Relaxed structures from a DFT study of F on O's site in amorphous In-Ga-Zn oxide (In:Ga:Zn = 4:1:1)

They can include metastable forms and reference structures, such as a clean host or a free molecule. Learned potentials proposed many of the starting structures, and made any amorphous part.

A periodic cell (FGa12In48O101Zn12, charge +1), relaxed in r2SCAN:
174
Lattice="13.1759 0 0 0 13.1759 0 0 0 13.1759" pbc="T T T"
In 7.967 10.331 0.031
O 1.542 6.643 0.127
In 10.722 12.53 0.142
O 4.036 11.357 0.3
O 2.663 1.471 0.406
O 6.274 8.853 0.523
O 0.912 9.313 0.454
In 7.561 7.164 0.599
O 11.802 1.149 0.74
O 9.112 5.765 0.658
O 5.138 0.754 0.784
O 11.889 10.947 0.786
O 1.288 12.444 0.861
O 12.055 4.792 0.972
O 8.963 8.812 1.014
O 12.127 7.348 1.107
In 10.972 9.064 1.123
O 6.581 11.472 1.14
O 8.002 1.254 1.18
O 0.911 3.017 1.269
Ga 0.466 10.911 1.381
O 9.234 11.834 1.377
O 4.331 3.397 1.541
O 3.785 6.399 1.64
O 3.278 9.265 1.618
In 3.29 12.885 1.566
In 2.099 7.685 1.937
In 5.152 10.055 1.916
In 6.039 2.195 1.996
Ga 2.608 2.673 1.992
In 12.197 2.979 2.184
Zn 7.433 12.753 2.231
Ga 12.322 6.029 2.468
Zn 9.069 2.065 2.568
In 8.868 5.121 2.625
O 7.174 6.431 2.639
O 7.506 3.402 2.857
O 10.263 3.498 2.864
In 4.357 5.064 3.03
O 0.734 6.813 3.139
O 3.093 1.212 3.156
O 10.987 9.618 3.21
O 0.894 10.699 3.156
O 4.116 11.638 3.198
In 9.805 11.353 3.314
O 10.651 6.333 3.373
O 2.518 3.921 3.454
O 6.355 0.744 3.605
O 9.5 0.573 3.728
O 5.702 8.937 3.737
O 12.482 1.677 3.756
O 12.703 4.534 3.769
Ga 7.007 7.581 4.027
O 7.87 11.542 3.984
Zn 2.612 10.76 4.164
O 8.359 8.775 4.429
Ga 11.186 0.646 4.526
In 10.282 8.06 4.487
O 11.4 12.008 4.489
O 5.188 4.034 4.603
Zn 10.783 4.583 4.598
In 1.486 5.509 4.559
In 12.648 10.337 4.585
In 4.66 13.027 4.729
O 3.643 6.27 4.766
In 2.682 2.36 4.937
In 7.151 3.511 4.929
O 8.818 4.889 4.881
O 2.476 8.983 4.886
Zn 4.218 8.177 4.98
In 7.897 0.201 5.173
In 6.833 10.211 5.247
O 12.185 8.411 5.356
In 12.908 2.781 5.561
O 6.672 6.891 5.743
O 1.136 1.185 5.803
O 4.294 1.561 5.924
O 1.505 3.873 5.944
O 3.138 11.834 5.885
O 11.151 1.717 6.05
O 6.232 12.233 6.026
O 7.869 2.017 6.125
O 11.767 4.558 6.329
O 5.155 9.429 6.325
In 4.806 5.229 6.386
O 1.062 6.518 6.41
O 9.976 7.211 6.519
O 0.379 10.732 6.46
In 1.488 8.648 6.639
O 9.257 12.735 6.67
In 8.321 5.765 6.753
In 12.176 6.887 6.777
O 6.695 4.384 6.933
In 1.547 12.764 6.995
O 7.824 9.67 7.205
O 10.328 10.082 7.327
Zn 3.928 10.611 7.306
Zn 1.716 4.899 7.598
O 4.557 6.839 7.643
In 6.211 8.095 7.601
Ga 4.071 2.009 7.721
Ga 9.333 8.53 7.707
Ga 8.899 11.261 7.667
In 10.465 0.969 7.816
O 3.775 3.858 7.799
Zn 12.168 10.146 7.754
Zn 6.053 12.742 7.893
In 7.496 2.777 8.048
O 9.264 4.316 8.045
Ga 11.115 4.408 8.045
O 13.155 8.442 8.181
O 2.751 9.205 8.278
O 2.807 0.888 8.404
O 5.799 1.46 8.384
O 7.982 7.115 8.434
O 12.43 0.784 8.558
O 11.818 6.005 8.616
O 4.651 11.693 8.784
O 1.249 11.864 8.847
O 7.644 11.854 8.98
F 10.31 12.135 9.033
O 8.966 1.519 9.153
O 1.262 3.742 9.153
O 2.067 6.199 9.167
O 11.314 3.164 9.366
In 3.693 7.551 9.43
O 9.888 8.448 9.501
O 5.572 8.769 9.534
In 1.237 9.869 9.67
Zn 6.079 10.7 9.686
In 0.149 6.727 9.803
In 0.061 2.311 9.854
O 12.288 10.551 9.86
O 7.322 3.593 10.04
In 3.09 4.317 9.988
In 2.942 12.694 10.029
In 12.645 12.56 10.055
In 9.406 3.667 10.233
Ga 8.774 7.121 10.198
Zn 5.814 1.488 10.328
O 4.456 5.832 10.536
In 8.873 12.917 10.468
O 4.66 3.066 10.717
O 9.644 5.667 10.911
In 10.676 9.741 10.873
O 0.944 0.561 10.992
O 0.828 8.3 10.975
O 2.421 10.906 11.034
O 4.438 0.389 11.235
In 6.099 4.644 11.31
O 10.955 0.21 11.371
O 7.257 0.599 11.533
O 7.901 7.923 11.582
In 5.862 8.447 11.644
O 6.447 10.675 11.583
O 12.684 6.001 11.702
O 3.756 8.188 11.727
O 9.432 11.173 11.784
O 12.926 2.843 11.902
O 9.415 2.734 12.114
O 2.687 4.314 12.177
O 11.328 8.368 12.226
Zn 11.177 2.088 12.266
In 4.249 2.343 12.633
In 5.616 12.383 12.555
Ga 7.829 2.001 12.675
In 10.818 6.074 12.717
In 3.679 6.212 12.708
O 5.937 6.232 12.654
Ga 0.111 7.796 12.656
In 2.812 9.834 12.736
O 6.381 3.11 12.865
In 0.683 4.588 12.89
In 0.679 1.113 13.067

A periodic cell (FGa12In48O101Zn12, charge +1), relaxed in HSE06:
174
Lattice="13.1759 0 0 0 13.1759 0 0 0 13.1759" pbc="T T T"
In 7.958 10.328 0.013
O 1.544 6.673 0.12
In 10.734 12.527 0.157
O 4.022 11.354 0.31
O 2.66 1.476 0.396
O 0.928 9.355 0.416
O 6.276 8.844 0.512
In 7.567 7.164 0.579
O 11.806 1.145 0.747
O 9.138 5.794 0.652
O 5.137 0.741 0.79
O 11.888 10.947 0.798
O 1.279 12.463 0.881
O 12.079 4.825 0.976
O 8.969 8.823 0.967
O 12.141 7.384 1.111
In 10.966 9.074 1.122
O 6.58 11.456 1.133
O 7.988 1.264 1.182
O 0.912 3.021 1.27
Ga 0.471 10.917 1.376
O 9.243 11.847 1.381
O 4.339 3.363 1.568
O 3.775 6.344 1.637
O 3.302 9.222 1.588
In 3.278 12.882 1.566
In 2.127 7.655 1.927
In 5.151 10.042 1.908
In 6.052 2.184 2.005
Ga 2.604 2.661 1.99
In 12.219 3.021 2.205
Zn 7.433 12.743 2.223
Ga 12.334 6.064 2.467
Zn 9.071 2.077 2.57
In 8.886 5.132 2.61
O 7.233 6.464 2.627
O 10.27 3.517 2.835
O 7.514 3.408 2.856
In 4.326 5.032 3.048
O 3.038 1.192 3.144
O 0.767 6.81 3.134
O 10.969 9.623 3.208
O 0.888 10.684 3.154
O 4.108 11.639 3.193
In 9.803 11.355 3.308
O 10.655 6.357 3.368
O 2.51 3.892 3.472
O 6.348 0.73 3.598
O 9.493 0.593 3.74
O 5.716 8.941 3.732
O 12.46 1.729 3.789
O 12.699 4.577 3.758
Ga 7.027 7.592 4.021
O 7.884 11.545 3.997
Zn 2.609 10.754 4.167
O 8.37 8.786 4.436
Ga 11.182 0.65 4.521
In 10.283 8.067 4.486
O 11.404 12.017 4.451
O 5.235 4.073 4.602
Zn 10.8 4.607 4.588
In 1.469 5.49 4.563
In 12.641 10.345 4.575
In 4.668 13.013 4.726
O 3.632 6.246 4.774
In 2.614 2.309 4.924
In 7.18 3.534 4.925
O 8.832 4.9 4.878
O 2.506 8.99 4.925
Zn 4.233 8.156 4.988
In 7.894 0.206 5.171
In 6.85 10.208 5.248
O 12.173 8.427 5.35
In 12.88 2.753 5.627
O 6.7 6.905 5.737
O 1.101 1.152 5.829
O 4.249 1.551 5.892
O 1.473 3.845 5.938
O 3.152 11.825 5.884
O 6.233 12.234 6.015
O 11.147 1.669 6.074
O 7.838 2.019 6.119
O 11.756 4.524 6.341
O 5.188 9.418 6.325
In 4.813 5.211 6.386
O 1.048 6.514 6.399
O 0.381 10.736 6.44
O 9.989 7.219 6.523
In 1.491 8.641 6.641
In 8.33 5.774 6.746
O 9.233 12.727 6.676
In 12.184 6.914 6.777
O 6.712 4.395 6.93
In 1.58 12.738 6.991
O 7.833 9.671 7.204
O 10.329 10.087 7.35
Zn 3.946 10.585 7.299
Zn 1.719 4.86 7.602
O 4.579 6.828 7.628
In 6.226 8.084 7.597
Ga 4.072 2.003 7.693
Ga 9.339 8.533 7.713
Zn 12.177 10.158 7.749
Ga 8.893 11.255 7.675
In 10.435 0.941 7.822
O 3.772 3.848 7.78
Zn 6.062 12.74 7.893
In 7.498 2.789 8.045
O 9.261 4.336 8.05
Ga 11.105 4.433 8.059
O 13.163 8.456 8.167
O 2.747 9.185 8.282
O 2.844 0.847 8.382
O 5.798 1.47 8.373
O 7.997 7.123 8.425
O 12.369 0.823 8.625
O 11.853 6.019 8.598
O 4.664 11.677 8.774
O 1.242 11.872 8.845
O 7.645 11.852 8.988
F 10.296 12.136 9.041
O 8.957 1.524 9.146
O 1.29 3.685 9.158
O 2.061 6.18 9.166
O 11.306 3.237 9.417
In 3.703 7.521 9.406
O 9.874 8.466 9.515
O 5.571 8.746 9.527
In 1.245 9.879 9.669
Zn 6.083 10.684 9.687
In 0.159 6.735 9.806
In 0.02 2.339 9.892
O 12.296 10.572 9.875
O 7.316 3.619 10.033
In 3.076 4.308 10.012
In 2.963 12.677 10.009
In 12.647 12.574 10.066
In 9.391 3.692 10.246
Ga 8.774 7.127 10.196
Zn 5.799 1.484 10.32
O 4.449 5.815 10.524
In 8.869 12.916 10.478
O 4.636 3.055 10.747
O 9.655 5.686 10.91
In 10.689 9.748 10.873
O 0.911 0.574 11.009
O 0.815 8.313 10.957
O 2.447 10.901 11.016
O 4.443 0.365 11.231
In 6.076 4.63 11.311
O 10.925 0.194 11.397
O 7.258 0.595 11.53
O 7.869 7.896 11.569
In 5.853 8.437 11.64
O 6.427 10.668 11.589
O 12.691 6.017 11.701
O 3.761 8.177 11.722
O 9.421 11.154 11.774
O 12.91 2.856 11.927
O 9.398 2.732 12.105
O 2.661 4.356 12.174
O 11.339 8.384 12.226
Zn 11.16 2.08 12.289
O 5.928 6.214 12.648
In 5.599 12.367 12.563
Ga 7.821 1.993 12.672
In 4.27 2.306 12.651
In 10.835 6.099 12.711
In 3.68 6.214 12.705
Ga 0.119 7.827 12.655
In 2.825 9.827 12.721
O 6.37 3.095 12.854
In 0.677 4.606 12.893
In 0.673 1.125 13.076

A periodic cell (FGa12In48O101Zn12, charge -1), relaxed in r2SCAN:
174
Lattice="13.1759 0 0 0 13.1759 0 0 0 13.1759" pbc="T T T"
O 1.513 6.617 0.014
In 10.688 12.557 0.119
O 0.904 9.285 0.334
O 4.024 11.36 0.252
O 2.447 1.481 0.442
O 6.256 8.88 0.511
In 7.547 7.208 0.639
O 5.024 0.806 0.742
O 1.331 12.311 0.748
O 9.093 5.843 0.759
O 11.792 1.272 0.904
O 11.99 4.751 1.024
O 12.213 7.394 1.143
O 8.909 8.864 1.086
In 10.933 9.003 1.064
O 11.784 10.974 1.09
O 6.568 11.503 1.103
O 8.024 1.274 1.23
Ga 0.422 10.845 1.278
O 9.183 11.859 1.373
O 0.983 3.333 1.456
O 4.331 3.396 1.477
O 3.306 9.192 1.518
In 3.233 12.889 1.529
O 3.687 6.345 1.632
In 6.135 2.256 1.806
In 2.01 7.688 1.827
In 5.137 10.078 1.87
Ga 2.609 2.702 2.009
In 12.233 2.939 2.214
Zn 7.453 12.749 2.225
Ga 12.313 6.043 2.449
Zn 9.114 2.074 2.598
In 8.856 5.13 2.679
O 7.125 6.424 2.672
O 7.521 3.421 2.875
O 10.28 3.523 2.934
In 4.4 5.079 3.021
O 1.003 10.625 3.024
O 3.053 1.197 3.147
O 0.74 6.831 3.148
O 4.128 11.652 3.132
O 10.97 9.551 3.223
In 9.872 11.349 3.23
O 10.669 6.354 3.416
O 2.626 3.915 3.537
O 6.391 0.755 3.552
O 5.736 8.964 3.712
O 9.547 0.599 3.777
O 12.492 1.687 3.839
O 12.731 4.559 3.793
Ga 7.014 7.585 4.049
O 7.95 11.538 4
Zn 2.65 10.78 4.131
In 12.693 10.322 4.354
In 1.498 5.489 4.529
In 10.298 8.064 4.543
O 8.368 8.753 4.478
O 11.426 11.986 4.473
Ga 11.212 0.628 4.605
O 5.254 4.101 4.608
Zn 10.814 4.613 4.604
In 4.718 13.061 4.642
O 3.679 6.29 4.788
O 2.551 8.992 4.816
In 2.666 2.328 4.941
In 7.184 3.514 4.939
O 8.832 4.926 4.926
Zn 4.279 8.183 4.92
In 7.944 0.201 5.17
In 6.889 10.226 5.243
O 12.172 8.557 5.467
In 12.901 2.801 5.597
O 1.137 1.193 5.83
O 6.699 6.895 5.769
O 3.219 11.839 5.818
O 4.34 1.586 5.87
O 1.511 3.872 5.971
O 6.251 12.245 5.994
O 7.823 2.003 6.141
O 11.208 1.669 6.158
O 0.504 10.823 6.177
O 11.793 4.586 6.329
O 5.213 9.415 6.309
In 4.857 5.249 6.377
O 1.076 6.538 6.378
In 1.573 8.636 6.548
O 10.046 7.255 6.589
O 9.282 12.794 6.73
In 8.354 5.791 6.807
In 12.233 6.944 6.845
In 1.566 12.697 6.903
O 6.726 4.394 6.96
O 7.876 9.715 7.221
Zn 12.2 10.14 7.208
Zn 3.961 10.594 7.25
O 10.36 10.169 7.388
Zn 1.775 4.876 7.59
In 6.281 8.116 7.608
Ga 4.07 1.965 7.669
O 4.685 6.788 7.706
Ga 8.908 11.321 7.709
O 3.759 3.815 7.829
Ga 9.393 8.59 7.785
Zn 6.032 12.75 7.854
In 10.514 0.984 7.963
O 9.308 4.32 8.03
Ga 11.152 4.403 8.034
O 0.014 8.649 8.037
In 7.479 2.767 8.071
O 2.842 9.119 8.203
O 2.81 0.807 8.282
O 5.766 1.454 8.393
O 8.07 7.197 8.463
O 11.903 5.983 8.639
O 12.435 0.609 8.704
O 1.263 11.65 8.703
O 4.639 11.673 8.746
O 7.573 11.88 8.956
O 2.17 6.176 9.095
O 8.925 1.556 9.199
F 10.217 12.199 9.185
O 11.351 3.069 9.269
O 1.15 3.882 9.291
In 3.781 7.514 9.442
O 5.613 8.776 9.535
O 9.931 8.626 9.581
In 1.255 9.645 9.561
Zn 6.062 10.704 9.674
In 0.127 2.188 9.854
In 2.929 12.625 9.947
O 7.342 3.649 10.029
In 3.16 4.29 9.977
In 0.272 6.239 9.952
In 12.839 12.244 10.075
In 9.424 3.641 10.189
Zn 5.745 1.458 10.345
Ga 8.878 7.262 10.268
O 4.508 5.793 10.582
In 8.67 12.852 10.557
In 11.097 9.985 10.728
O 1.243 0.562 10.763
O 4.706 3.058 10.804
O 9.658 5.704 10.783
O 0.702 8.087 10.835
O 2.336 10.797 10.934
O 4.321 0.365 11.221
In 6.181 4.589 11.443
O 7.052 0.616 11.537
O 7.875 7.905 11.636
O 6.461 10.703 11.562
O 3.762 8.174 11.676
In 5.868 8.472 11.653
O 12.561 5.819 11.78
O 9.505 11.18 11.762
O 12.975 2.728 11.909
O 12.147 12.953 11.892
O 9.61 0.852 12.064
O 2.684 4.265 12.136
O 11.44 8.602 12.209
O 9.691 3.394 12.275
Zn 11.162 2.123 12.405
In 5.596 12.425 12.541
Ga 8.123 1.915 12.647
In 4.045 2.27 12.598
Ga 13.148 7.748 12.598
In 10.624 5.392 12.659
In 3.682 6.184 12.698
O 5.924 6.202 12.741
In 2.803 9.839 12.687
In 0.566 0.826 12.856
O 6.671 3.079 12.896
In 0.696 4.517 12.935
In 8.016 10.376 13.167

A periodic cell (FGa12In48O101Zn12, charge -1), relaxed in HSE06:
174
Lattice="13.1759 0 0 0 13.1759 0 0 0 13.1759" pbc="T T T"
O 1.521 6.65 0.008
In 10.685 12.562 0.135
O 0.936 9.333 0.32
O 4.007 11.354 0.27
O 2.454 1.489 0.421
O 6.269 8.869 0.5
In 7.566 7.205 0.61
O 9.113 5.846 0.731
O 5.026 0.791 0.751
O 1.312 12.352 0.787
O 11.79 1.301 0.924
O 12.008 4.797 1.004
O 8.925 8.869 1.038
In 10.938 9.025 1.068
O 11.795 10.98 1.074
O 6.565 11.489 1.102
O 8.002 1.273 1.243
O 12.26 7.465 1.18
Ga 0.43 10.86 1.287
O 0.981 3.343 1.434
O 9.193 11.864 1.391
O 4.333 3.366 1.501
O 3.34 9.149 1.494
In 3.224 12.89 1.533
O 3.693 6.3 1.626
In 6.132 2.245 1.83
In 2.045 7.661 1.822
In 5.141 10.065 1.867
Ga 2.593 2.694 1.995
In 12.242 2.979 2.212
Zn 7.443 12.741 2.232
Ga 12.33 6.079 2.444
Zn 9.109 2.088 2.6
In 8.874 5.144 2.653
O 7.2 6.47 2.656
O 7.524 3.432 2.87
O 10.28 3.547 2.897
In 4.357 5.049 3.041
O 0.991 10.619 3.036
O 2.992 1.187 3.125
O 0.787 6.827 3.147
O 4.12 11.653 3.133
O 10.965 9.577 3.231
In 9.858 11.352 3.246
O 10.672 6.385 3.402
O 2.608 3.887 3.547
O 6.371 0.744 3.555
O 5.753 8.97 3.713
O 9.526 0.631 3.802
O 12.722 4.61 3.757
O 12.455 1.755 3.868
Ga 7.046 7.606 4.042
O 7.953 11.55 4.021
Zn 2.643 10.772 4.139
In 12.682 10.346 4.364
O 11.424 12.012 4.44
In 1.475 5.461 4.531
In 10.307 8.077 4.535
O 8.389 8.781 4.479
Ga 11.198 0.646 4.601
O 5.287 4.127 4.602
Zn 10.83 4.629 4.577
In 4.722 13.039 4.652
O 3.673 6.265 4.798
In 2.603 2.277 4.919
In 7.209 3.546 4.931
O 8.847 4.938 4.914
Zn 4.301 8.162 4.929
O 2.584 8.998 4.865
In 7.932 0.213 5.182
In 6.906 10.226 5.256
O 12.174 8.566 5.46
In 12.881 2.761 5.666
O 1.107 1.151 5.845
O 4.285 1.568 5.842
O 6.737 6.92 5.761
O 3.224 11.827 5.824
O 1.479 3.839 5.958
O 6.25 12.245 5.994
O 7.785 2.017 6.134
O 11.204 1.627 6.188
O 0.493 10.832 6.176
O 11.785 4.552 6.322
O 5.248 9.406 6.315
In 4.851 5.221 6.381
O 1.065 6.519 6.372
O 10.061 7.266 6.583
In 1.581 8.6 6.554
O 9.25 12.795 6.748
In 8.368 5.801 6.792
In 12.236 6.952 6.823
In 1.585 12.668 6.907
O 6.74 4.413 6.95
O 7.889 9.719 7.225
Zn 12.214 10.134 7.234
Zn 3.979 10.572 7.246
O 10.367 10.178 7.407
Ga 4.058 1.958 7.645
Zn 1.759 4.816 7.608
In 6.291 8.1 7.606
O 4.69 6.781 7.682
Ga 8.903 11.318 7.723
O 3.768 3.809 7.802
Ga 9.405 8.597 7.785
Zn 6.031 12.744 7.864
In 10.487 0.97 7.98
O 9.31 4.341 8.023
Ga 11.15 4.413 8.033
O 0.038 8.635 8.04
In 7.466 2.783 8.065
O 2.846 9.087 8.201
O 2.832 0.77 8.268
O 5.757 1.464 8.381
O 8.085 7.205 8.447
O 11.945 5.981 8.604
O 1.236 11.655 8.715
O 4.64 11.661 8.742
O 12.379 0.614 8.764
O 7.566 11.873 8.972
O 2.131 6.148 9.135
O 8.911 1.576 9.193
O 1.236 3.746 9.243
F 10.184 12.198 9.2
O 11.352 3.098 9.276
In 3.788 7.468 9.425
O 5.611 8.747 9.528
O 9.941 8.623 9.586
In 1.297 9.676 9.55
Zn 6.048 10.685 9.679
In 0.106 2.178 9.874
In 0.236 6.378 9.948
O 7.34 3.677 10.014
In 3.14 4.27 10.004
In 2.917 12.631 9.953
In 12.81 12.25 10.106
In 9.418 3.648 10.176
Zn 5.715 1.441 10.334
Ga 8.884 7.255 10.254
O 4.503 5.766 10.561
In 8.651 12.842 10.574
In 11.088 9.986 10.745
O 1.221 0.534 10.77
O 4.688 3.045 10.829
O 9.685 5.708 10.758
O 0.695 8.171 10.847
O 2.405 10.786 10.918
O 4.313 0.347 11.227
In 6.17 4.572 11.434
O 7.028 0.594 11.533
O 7.858 7.871 11.61
In 5.871 8.461 11.646
O 6.442 10.692 11.57
O 3.778 8.151 11.67
O 12.578 5.848 11.764
O 9.488 11.182 11.774
O 12.985 2.733 11.912
O 12.119 13.01 11.91
O 9.573 0.843 12.082
O 2.68 4.303 12.146
O 9.722 3.398 12.239
O 11.457 8.622 12.224
Zn 11.16 2.105 12.408
In 5.573 12.404 12.547
In 4.076 2.251 12.622
In 10.634 5.371 12.63
Ga 13.167 7.796 12.626
Ga 8.083 1.877 12.651
In 3.694 6.18 12.694
O 5.926 6.182 12.723
In 2.827 9.82 12.675
In 0.563 0.843 12.863
O 6.656 3.059 12.886
In 0.697 4.542 12.921
In 8.007 10.38 13.17

A periodic cell (Ga12In48O102Zn12), relaxed in r2SCAN:
174
Lattice="13.1759 0 0 0 13.1759 0 0 0 13.1759" pbc="T T T"
O 1.561 6.655 0.117
In 7.948 10.352 0.056
O 0.907 9.348 0.226
O 3.982 11.414 0.189
In 10.702 12.51 0.152
O 2.625 1.484 0.402
O 6.262 8.861 0.527
In 7.555 7.173 0.612
O 9.1 5.766 0.667
O 5.111 0.774 0.79
O 11.805 1.137 0.796
O 11.831 10.919 0.848
O 1.27 12.432 0.8
O 12.033 4.789 1.008
O 8.931 8.819 1.038
O 12.209 7.375 1.118
In 10.948 9.004 1.081
O 7.974 1.27 1.192
Ga 0.455 10.87 1.227
O 6.523 11.481 1.151
O 0.915 3.043 1.339
O 3.291 9.244 1.45
O 9.183 11.854 1.388
In 3.267 12.882 1.536
O 4.31 3.397 1.576
O 3.776 6.4 1.68
In 2.1 7.721 1.937
In 5.122 10.04 1.917
In 6.033 2.208 2.003
Ga 2.599 2.659 2.024
In 12.2 2.979 2.236
Zn 7.413 12.754 2.233
Ga 12.327 6.045 2.473
Zn 9.062 2.061 2.578
In 8.886 5.12 2.637
O 7.204 6.449 2.658
O 7.502 3.414 2.871
O 10.258 3.485 2.9
O 0.961 10.524 2.963
In 4.319 5.062 3.083
O 0.769 6.801 3.128
O 3.06 1.186 3.167
O 10.917 9.562 3.158
O 4.068 11.625 3.154
O 10.632 6.333 3.346
In 9.759 11.307 3.301
O 2.502 3.908 3.505
O 6.326 0.742 3.6
O 9.48 0.559 3.722
O 5.71 8.947 3.744
O 12.482 1.69 3.816
O 12.684 4.584 3.78
Ga 7.023 7.606 4.035
O 7.832 11.536 3.969
Zn 2.58 10.734 4.159
In 12.643 10.243 4.325
O 11.422 11.96 4.37
Ga 11.179 0.593 4.495
In 10.27 8.028 4.49
O 8.37 8.801 4.457
O 5.184 4.016 4.635
Zn 10.815 4.583 4.641
In 1.417 5.489 4.591
In 4.647 13.003 4.708
O 3.642 6.238 4.843
O 2.554 8.918 4.782
In 7.163 3.538 4.942
O 8.841 4.9 4.909
In 2.65 2.344 4.957
Zn 4.285 8.144 5.006
In 7.877 0.198 5.167
O 12.205 8.371 5.229
In 6.883 10.228 5.315
In 12.869 2.67 5.707
O 6.707 6.906 5.749
O 1.149 1.142 5.837
O 4.247 1.516 5.943
O 3.186 11.789 5.873
O 1.464 3.842 5.988
O 0.561 10.733 6.029
O 6.207 12.237 6.018
O 11.136 1.552 6.073
O 7.832 2.014 6.123
O 11.763 4.408 6.376
In 4.798 5.205 6.431
O 1.038 6.557 6.417
O 5.204 9.418 6.361
O 10.014 7.224 6.541
In 1.551 8.699 6.554
O 9.208 12.681 6.624
In 8.34 5.778 6.778
In 12.207 7.109 6.876
In 1.523 12.639 6.918
O 6.697 4.395 6.957
O 10.462 10.092 7.231
O 7.908 9.695 7.259
Zn 3.974 10.603 7.349
Zn 12.319 10.47 7.415
Zn 1.727 4.908 7.576
In 6.278 8.097 7.631
Ga 4.026 1.91 7.741
O 4.635 6.822 7.69
Ga 9.415 8.59 7.695
In 10.416 0.832 7.837
O 3.711 3.771 7.845
Ga 9.067 11.293 7.796
Zn 6.096 12.739 7.896
O 13.123 8.72 8.013
In 7.499 2.777 8.052
O 9.271 4.341 8.067
Ga 11.123 4.449 8.087
O 2.726 9.245 8.251
O 2.721 0.751 8.392
O 5.767 1.457 8.397
O 8.02 7.117 8.45
O 0.532 11.621 8.49
O 12.376 0.967 8.621
O 11.866 6.067 8.606
O 4.647 11.73 8.802
O 7.613 11.884 8.977
O 2.176 6.212 9.051
O 10.34 12.117 9.067
O 8.968 1.595 9.151
O 1.125 3.97 9.331
In 3.702 7.628 9.414
O 9.875 8.535 9.507
O 5.591 8.811 9.53
O 11.356 3.393 9.558
In 1.008 9.792 9.65
Zn 6.105 10.737 9.687
In 0.032 2.357 9.925
In 0.274 6.272 9.891
In 3.133 4.355 9.979
In 12.421 12.572 10.003
O 7.292 3.581 10.064
In 2.947 12.731 10.101
Ga 8.793 7.171 10.203
Zn 5.864 1.543 10.345
In 9.385 3.678 10.254
In 8.917 12.903 10.454
O 4.469 5.872 10.557
O 4.654 3.086 10.726
O 12.486 10.654 10.713
O 0.792 8.073 10.836
O 2.393 10.875 10.805
O 0.939 0.514 10.909
O 9.623 5.696 10.908
In 10.692 9.768 10.917
O 4.453 0.443 11.242
In 6.097 4.669 11.333
O 10.878 0.308 11.459
O 7.288 0.617 11.534
O 7.888 7.931 11.59
In 5.866 8.479 11.641
O 6.433 10.694 11.596
O 3.758 8.214 11.671
O 12.685 5.865 11.769
O 9.418 11.169 11.856
O 12.948 2.797 11.987
O 9.398 2.832 12.186
O 2.704 4.325 12.191
O 11.266 8.244 12.207
Zn 11.143 2.127 12.362
In 4.222 2.376 12.647
Ga 0.107 7.768 12.581
In 2.808 9.884 12.596
In 5.632 12.423 12.554
Ga 7.831 2.021 12.685
In 10.796 6.037 12.708
In 3.683 6.247 12.728
O 5.924 6.242 12.69
O 6.362 3.115 12.877
In 0.656 1.066 13.02
In 0.714 4.561 12.986
